Relaxed structures: Pm-3m ScPt(110) on Pm-3m FeCo(110)

3 cells of ScPt(110) on 4 of FeCo(110), with [1-11] along [001]; the film is strained by −0.5% and −0.5% in the plane and +0.7% along its normal. The learned potential PET-MAD placed the film on the substrate, for up to three pairs of terminations. DFT then relaxed up to 6 Å on each side of the interface, with the rest of the substrate held and the rest of the film rigid, and the same atoms of each slab alone.

The interface (24 Co, 24 Fe, 15 Pt and 15 Sc atoms), relaxed in r2SCAN+rVV10:
78
Lattice="5.6559 0 0 0 7.9986 0 0 0 34.56" pbc="T T F"
Co 1.414 0 6.533
Co 4.242 0 6.533
Fe 0 2 6.533
Fe 2.828 2 6.533
Co 1.414 3.999 6.533
Co 4.242 3.999 6.533
Fe 0 5.999 6.533
Fe 2.828 5.999 6.533
Fe 0 0 8.533
Fe 2.828 0 8.533
Co 1.414 2 8.533
Co 4.242 2 8.533
Fe 0 3.999 8.533
Fe 2.828 3.999 8.533
Co 1.414 5.999 8.533
Co 4.242 5.999 8.533
Co 1.414 0 10.533
Co 4.242 0 10.533
Fe 0 2 10.533
Fe 2.828 2 10.533
Co 1.414 3.999 10.533
Co 4.242 3.999 10.533
Fe 0 5.999 10.533
Fe 2.828 5.999 10.533
Fe 0.004 0.002 12.527
Fe 2.827 0.003 12.528
Co 1.414 2.001 12.527
Co 4.241 1.998 12.527
Fe 2.828 3.997 12.528
Fe 5.652 3.998 12.527
Co 1.412 5.998 12.521
Co 4.244 6.001 12.521
Co 1.418 0.002 14.522
Fe 0 2 14.539
Fe 2.828 2 14.538
Co 1.406 4.004 14.519
Co 4.238 3.998 14.522
Fe 0 6 14.527
Fe 2.828 5.999 14.508
Co 4.249 7.995 14.52
Co 1.435 1.989 16.466
Co 4.219 2.011 16.468
Fe 2.764 4.037 16.525
Co 1.418 6.034 16.462
Co 4.238 5.965 16.461
Fe 2.892 7.961 16.526
Fe 0.006 0.022 16.559
Fe 5.649 3.979 16.558
Pt 2.827 6.004 18.734
Sc 5.654 6.006 18.742
Sc 1.769 0.71 18.834
Sc 3.888 3.305 18.833
Pt 4.589 0.658 18.871
Pt 1.072 3.354 18.867
Pt 2.826 2.01 21.11
Sc 5.652 2.012 21.102
Sc 1.923 4.694 21.07
Pt 4.755 4.69 21.097
Pt 0.883 7.331 21.097
Sc 3.719 7.326 21.07
Sc 1.873 0.683 23.414
Pt 4.701 0.683 23.414
Pt 0.93 3.349 23.414
Sc 3.758 3.349 23.414
Pt 2.816 6.015 23.414
Sc 5.644 6.015 23.414
Sc 5.645 2.014 25.713
Sc 1.874 4.68 25.713
Sc 3.759 7.347 25.713
Pt 2.817 2.014 25.757
Pt 4.702 4.68 25.757
Pt 0.931 7.346 25.757
Pt 4.7 0.682 27.814
Pt 0.929 3.348 27.814
Pt 2.815 6.014 27.814
Sc 1.872 0.686 28.076
Sc 3.757 3.352 28.076
Sc 5.642 6.018 28.076

The strained slab of Pm-3m ScPt(110) alone (15 Pt and 15 Sc atoms), relaxed in r2SCAN+rVV10:
30
Lattice="5.6559 0 0 0 7.9986 0 0 0 22.4" pbc="T T F"
Sc 1.881 0.676 6.536
Sc 3.763 3.345 6.538
Sc 5.654 6.006 6.538
Pt 4.712 0.671 6.8
Pt 0.935 3.338 6.8
Pt 2.827 6.004 6.801
Pt 2.825 2.004 8.851
Sc 5.652 2.007 8.903
Sc 1.879 4.674 8.904
Pt 4.709 4.67 8.853
Pt 0.955 7.347 8.853
Sc 3.773 7.338 8.903
Sc 1.87 0.684 11.202
Pt 4.698 0.684 11.202
Pt 0.927 3.35 11.202
Sc 3.755 3.35 11.202
Pt 2.812 6.016 11.202
Sc 5.64 6.016 11.202
Pt 2.814 2.015 13.545
Sc 5.641 2.015 13.501
Sc 1.871 4.681 13.501
Pt 4.699 4.681 13.545
Pt 0.928 7.347 13.545
Sc 3.756 7.348 13.501
Pt 4.697 0.683 15.602
Pt 0.926 3.349 15.602
Pt 2.812 6.015 15.602
Sc 1.868 0.687 15.864
Sc 3.754 3.353 15.864
Sc 5.639 6.019 15.864
